Relaxed crystal structures

Pr2Co2SiC (Immm), relaxed in r2SCAN:
{"group": "Immm", "cell": {"a": 3.918, "b": 6.055, "c": 9.141}, "sites": [["Pr", "4i", 0, 0, 0.3095], ["Co", "4g", 0, 0.2066, 0], ["Si", "2b", 0, 0.5, 0.5], ["C", "2d", 0.5, 0, 0.5]]}

PrCo9Si2 (I41/amd), relaxed in r2SCAN:
{"group": "I4_1/amd", "origin": 2, "cell": {"a": 9.586, "c": 6.559}, "sites": [["Pr", "4a", 0, 0.75, 0.125], ["Co", "4b", 0, 0.25, 0.375], ["Si", "8d", 0, 0, 0.5], ["Co", "32i", 0.1229, 0.0416, 0.1944]]}

Co4Si (R-3m), relaxed in r2SCAN:
{"group": "R-3m", "cell": {"a": 3.918, "c": 12.119}, "sites": [["Si", "3a", 0, 0, 0], ["Co", "6c", 0, 0, 0.1926], ["Co", "6c", 0, 0, 0.3974]]}
